Relaxed surfaces of Ti5Si3C (P63/mcm)

Miller indices refer to the conventional cell with roughly a = 7.5 Å, c = 5.2 Å. A slab's termination, or an adsorbate's site, needn't be the most stable one. Unless it was free, the lattice is the bulk crystal's, which may come from another functional.

A (21-30) slab (10 C, 30 Si and 50 Ti atoms), relaxed in r2SCAN:
90
Lattice="5.1604 0 0 0 19.7062 0 0 0 28.4188" pbc="T T F"
Si 3.87 2.251 7.36
Ti 3.87 19.458 7.877
Ti 1.29 1.385 8.304
Si 3.87 16.957 8.305
Ti 2.589 4.185 8.529
Ti 5.151 4.185 8.529
Si 1.29 6.391 8.823
Ti 1.29 18.073 8.872
C 0.03 0.019 9.345
C 2.551 0.019 9.345
Si 3.87 9.278 9.809
Ti 3.87 1.648 9.987
Si 3.87 13.286 9.954
Ti 3.87 6.698 10.092
Ti 2.632 15.548 10.097
Ti 5.108 15.548 10.097
Si 1.29 2.869 10.351
Ti 3.87 18.436 10.547
Ti 1.29 8.297 10.626
Si 3.87 4.183 10.786
Ti 2.621 11.233 10.9
Ti 5.12 11.233 10.9
Ti 1.29 0.337 11.064
Si 1.29 13.502 11.099
Ti 1.29 5.404 11.236
Si 1.29 17.426 11.336
C 2.581 7.029 11.764
C 5.16 7.029 11.764
Si 3.87 16.356 12.242
Si 3.87 0.571 12.337
Ti 3.87 8.637 12.346
Ti 2.582 2.825 12.601
Ti 5.158 2.825 12.601
Ti 3.87 13.77 12.574
Si 1.29 9.898 12.706
Ti 3.87 5.723 12.901
Ti 1.29 15.377 13.08
Si 3.87 11.235 13.18
Ti 2.583 18.288 13.442
Ti 5.158 18.288 13.442
Ti 1.29 7.373 13.45
Ti 1.29 12.452 13.611
Si 1.29 0.837 13.69
Si 1.29 4.754 13.75
C 0 14.076 14.209
C 2.58 14.076 14.209
Si 3.87 3.691 14.668
Si 3.87 7.609 14.729
Ti 3.87 15.7 14.807
Ti 3.87 1.073 14.969
Ti 0.003 9.863 14.977
Ti 2.578 9.863 14.977
Si 1.29 16.917 15.239
Ti 3.87 12.775 15.339
Ti 1.29 2.722 15.517
Si 3.87 18.253 15.713
Ti 0.002 5.62 15.818
Ti 2.578 5.62 15.818
Ti 1.29 14.382 15.845
Si 1.29 7.874 16.081
Ti 1.29 19.515 16.072
Si 1.29 11.796 16.176
C 0.001 1.417 16.655
C 2.579 1.417 16.655
Si 3.87 10.726 17.083
Ti 3.87 3.041 17.183
Si 3.87 14.65 17.32
Ti 3.87 8.109 17.355
Ti 0.041 16.918 17.519
Ti 2.539 16.918 17.519
Si 1.29 4.262 17.632
Ti 3.87 0.149 17.793
Ti 1.29 9.715 17.872
Si 3.87 5.577 18.068
Ti 1.29 1.747 18.327
Ti 0.052 12.604 18.322
Ti 2.528 12.604 18.322
Ti 1.29 6.797 18.432
Si 1.29 14.866 18.465
Si 1.29 18.874 18.61
C 2.61 8.427 19.074
C 5.131 8.427 19.074
Ti 3.87 10.079 19.547
Si 3.87 2.055 19.596
Ti 0.009 4.261 19.89
Ti 2.571 4.261 19.89
Ti 3.87 7.061 20.115
Si 1.29 11.195 20.114
Ti 1.29 8.694 20.542
Si 1.29 6.194 21.059

A (11-21) slab (8 C, 24 Si and 40 Ti atoms), relaxed in r2SCAN with the first 26 atoms held:
72
Lattice="9.0612 0 0 -0.1223 9.0604 0 0 0 25.9676" pbc="T T F"
Si 4.919 4.986 10.819
C 1.469 1.489 11.011
Ti 7.47 4.51 11.011
Ti 4.408 7.53 11.011
Si 6.959 7.054 11.203
Si 7.306 1.956 11.484
Si 1.858 7.331 11.484
Ti 0.027 0.027 11.652
Ti 2.912 0.828 12.464
Ti 0.789 2.923 12.464
C 2.939 2.979 12.521
Ti 8.939 5.999 12.521
Ti 5.878 9.019 12.521
Ti 5.089 3.035 12.578
Ti 2.966 5.129 12.578
Ti 5.851 5.93 13.39
Si 7.633 4.001 13.558
Si 3.898 7.687 13.558
Si 7.858 7.964 13.839
Ti 7.47 1.448 14.031
C 4.408 4.468 14.031
Ti 1.347 7.488 14.031
Si 0.959 0.972 14.223
Si 4.919 1.25 14.504
Si 1.183 4.935 14.504
Ti 2.966 3.006 14.672
Ti 8.761 8.88 7.538
Si 7.224 1.903 7.615
Si 1.805 7.249 7.615
Ti 4.552 1.347 7.887
Si 2.153 2.183 7.92
Ti 1.285 4.569 7.887
Si 3.849 3.902 8.115
C 7.436 7.537 8.125
Si 7.911 4.234 8.408
Si 4.127 7.968 8.408
Ti 6.119 6.203 8.735
Ti 5.917 3.038 9.438
Ti 2.958 5.958 9.438
C 0.007 0.008 9.526
Ti 8.954 6.917 9.487
Ti 6.796 9.047 9.487
Ti 2.169 0.097 9.586
Ti 0.067 2.17 9.586
Ti 2.922 2.962 10.428
Si 4.679 1.02 10.514
Si 0.957 4.692 10.514
Ti 5.84 3.786 15.447
Ti 3.707 5.89 15.447
C 5.892 5.972 15.514
Ti 8.87 2.969 15.61
Ti 8.046 6 15.559
Ti 5.89 8.126 15.559
Ti 2.849 8.909 15.61
Ti 8.765 8.884 16.312
Si 6.899 1.535 16.528
Si 1.442 6.919 16.528
Si 1.741 1.764 16.781
Ti 4.353 1.545 17.066
Ti 1.486 4.373 17.066
C 7.367 7.467 17.075
Si 4.061 4.116 17.464
Ti 5.905 5.985 17.5
Si 8.029 4.383 17.763
Si 4.274 8.088 17.763
Ti 8.823 1.889 18.348
Ti 1.77 8.848 18.348
Ti 8.796 6.841 18.368
Ti 6.722 8.888 18.368
Ti 6.108 2.963 18.49
Ti 2.88 6.147 18.49
C 8.81 8.93 18.778

A (21-31) slab (20 C, 60 Si and 100 Ti atoms), relaxed in r2SCAN:
180
Lattice="12.7278 0 0 -4.0104 17.6732 0 0 0 25.7219" pbc="T T F"
C 10.524 1.165 7.814
Si 10.591 4.35 7.763
Si 8.67 12.985 7.817
Ti 1.94 3.647 7.866
Ti -0.076 12.498 7.861
Ti 6.133 6.047 8.08
Ti 0.032 9.257 8.147
Ti 4.159 14.85 8.075
Ti 2.108 0.383 8.18
Si 4.754 0.138 8.305
C 10.645 8.884 8.258
Si 2.679 9.019 8.254
C -3.905 17.607 8.302
Ti 12.213 1.973 8.38
Si 6.76 3.598 8.443
Si 3.804 5.229 8.412
Si 4.832 12.376 8.424
Ti 9.109 2.223 8.456
Si 1.828 14.056 8.455
Ti -1.522 6.817 8.578
Si 6.072 8.575 8.635
Ti -2.45 10.897 8.587
Ti 7.147 11.021 8.573
Ti -3.444 15.6 8.604
Si 3.92 17.344 8.642
Ti 4.306 2.692 8.708
Ti 2.293 11.53 8.719
Ti 1.635 6.685 8.757
Ti -0.332 15.489 8.806
Ti 6.774 17.203 8.856
Si -0.033 4.628 8.979
Ti 8.768 8.364 9.028
Ti 6.594 14.068 9.036
Ti 8.553 5.302 9.067
Si -1.989 13.452 9.103
C 0.024 7.811 9.53
C -1.91 16.611 9.595
Ti 6.343 1.491 9.833
Ti 4.353 10.316 9.792
Si 0.005 11.017 9.937
Si 2.075 2.166 9.955
Ti 4.231 7.222 10.151
Ti 2.21 16.037 10.192
Ti 10.551 4.173 10.338
Si 6.995 6.955 10.406
Ti 8.569 13.014 10.413
Si 5.012 15.781 10.373
Ti 0.594 0.067 10.59
Si 10.902 1.536 10.623
Ti -1.454 8.933 10.595
Si 8.844 10.391 10.61
Ti 3.66 0.018 10.719
Si 8.154 3.198 10.656
Ti 2.74 4.683 10.739
C 2.125 6.77 10.684
Ti 1.628 8.865 10.674
Si 6.179 12.014 10.697
Si 7.952 15.513 10.746
C 0.14 15.586 10.745
Ti 5.81 4.655 10.763
Si 9.971 6.674 10.772
Ti 0.73 13.501 10.773
Ti 3.806 13.474 10.761
Ti 8.473 0.59 11.006
Ti 0.072 6.326 11.141
Ti 6.443 9.416 11.082
Ti 0.06 3.165 11.233
Ti -1.92 15.149 11.199
Ti -1.957 11.985 11.337
Si 4.41 2.501 11.35
Si 2.437 11.316 11.354
C 4.259 5.764 11.723
C 2.267 14.574 11.753
Si 4.064 9.014 12.043
Si 6.149 0.156 12.105
Ti 8.521 8.316 12.141
Ti 6.49 17.142 12.13
Ti 8.386 5.152 12.398
Ti 6.389 13.978 12.412
Ti 2.093 2.145 12.54
Ti 0.103 10.976 12.519
Si 11.344 4.788 12.728
Ti 2.723 6.876 12.713
Ti 5.823 6.8 12.796
Si 0.236 8.363 12.786
Si 9.362 13.613 12.804
Ti 3.824 15.625 12.8
Ti 0.727 15.708 12.754
Si -1.732 17.182 12.845
Si 12.455 1.071 12.877
Ti 6.899 2.628 12.922
Si 1.361 4.641 12.917
C 6.352 4.714 12.862
Si -2.241 9.89 12.936
Ti 4.899 11.454 12.926
C 4.37 13.54 12.86
Ti 9.996 2.546 12.968
Ti 8 11.377 13.009
Si -0.622 13.466 12.994
Ti 10.619 7.278 13.203
Ti 8.629 16.109 13.182
Ti 4.334 4.275 13.31
Ti 2.337 13.102 13.324
Si 8.584 0.424 13.617
Ti 4.232 1.111 13.592
Ti 2.202 9.937 13.581
Si 6.658 9.239 13.679
C 8.455 3.68 13.969
C 6.463 12.49 13.999
Ti -0.049 6.269 14.385
Si 8.285 6.938 14.368
Si 6.312 15.753 14.372
Ti -0.085 3.105 14.523
Ti -2.065 15.089 14.489
Ti 4.279 8.838 14.64
Ti -2.077 11.927 14.581
Ti 2.249 17.664 14.716
Ti 9.992 4.753 14.949
Ti 11.073 0.563 15.003
Si 2.771 2.741 14.976
C 10.582 2.668 14.977
Ti 6.917 4.78 14.961
Si 4.543 6.239 15.025
Ti 9.095 9.388 15.048
C 8.597 11.484 15.038
Si 0.752 11.58 14.95
Ti 4.913 13.599 14.959
Ti 7.983 13.571 14.983
Ti 1.411 0.514 15.132
Si 1.878 7.863 15.112
Ti -0.551 9.321 15.127
Si 2.569 15.056 15.066
Si -0.179 16.717 15.099
Si 5.711 2.473 15.349
Ti 2.153 5.239 15.309
Si 3.727 11.299 15.316
Ti 0.172 14.081 15.384
Ti 8.513 2.217 15.53
Ti 6.491 11.031 15.571
Si 10.717 7.237 15.785
Si 8.648 16.087 15.767
Ti 6.369 7.938 15.93
Ti 4.38 16.763 15.889
C -0.095 1.643 16.127
C -2.029 10.443 16.192
Si -0.017 4.802 16.619
Ti 4.129 4.186 16.686
Ti 1.954 9.89 16.694
Ti 2.17 12.951 16.655
Si -1.972 13.626 16.743
Ti 3.949 1.05 16.866
Ti 11.055 2.764 16.916
Ti 8.43 6.723 17.003
Ti 9.087 11.569 16.965
Ti 6.416 15.562 17.014
Si 6.802 0.909 17.08
Ti 1.439 2.654 17.118
Ti 3.575 7.232 17.149
Ti 0.445 7.357 17.135
Si 4.651 9.678 17.087
Ti -0.483 11.437 17.144
Si 8.894 4.198 17.267
Si 5.891 5.877 17.298
Si 6.919 13.025 17.31
Si 3.963 14.656 17.279
Ti 1.614 16.031 17.266
Ti -1.49 16.28 17.342
Si 9.979 0.442 17.417
C 1.9 0.647 17.42
Ti 12.625 0.198 17.542
Si 8.044 9.235 17.467
C 0.077 9.369 17.463
Ti 6.564 3.404 17.647
Ti -2.037 8.997 17.575
Ti 4.59 12.207 17.642
Si 2.053 5.269 17.905
Ti 10.799 5.756 17.861
Ti 8.782 14.606 17.856
C 0.199 17.088 17.908
Si 0.132 13.904 17.959
